Relaxed crystal structures

Co2ZnGe (Fm-3m), relaxed in PBE:
{"group": "Fm-3m", "cell": {"a": 5.747}, "sites": [["Zn", "4a", 0, 0, 0], ["Co", "8c", 0.25, 0.25, 0.25], ["Ge", "4b", 0.5, 0.5, 0.5]]}

LiCo2Ga (Fm-3m), relaxed in PBE:
{"group": "Fm-3m", "cell": {"a": 5.668}, "sites": [["Li", "4a", 0, 0, 0], ["Co", "8c", 0.25, 0.25, 0.25], ["Ga", "4b", 0.5, 0.5, 0.5]]}

ScCo2In (Fm-3m), relaxed in PBE:
{"group": "Fm-3m", "cell": {"a": 6.208}, "sites": [["Sc", "4a", 0, 0, 0], ["Co", "8c", 0.25, 0.25, 0.25], ["In", "4b", 0.5, 0.5, 0.5]]}

Co2ZrIn (Fm-3m), relaxed in PBE:
{"group": "Fm-3m", "cell": {"a": 6.278}, "sites": [["Zr", "4a", 0, 0, 0], ["Co", "8c", 0.25, 0.25, 0.25], ["In", "4b", 0.5, 0.5, 0.5]]}
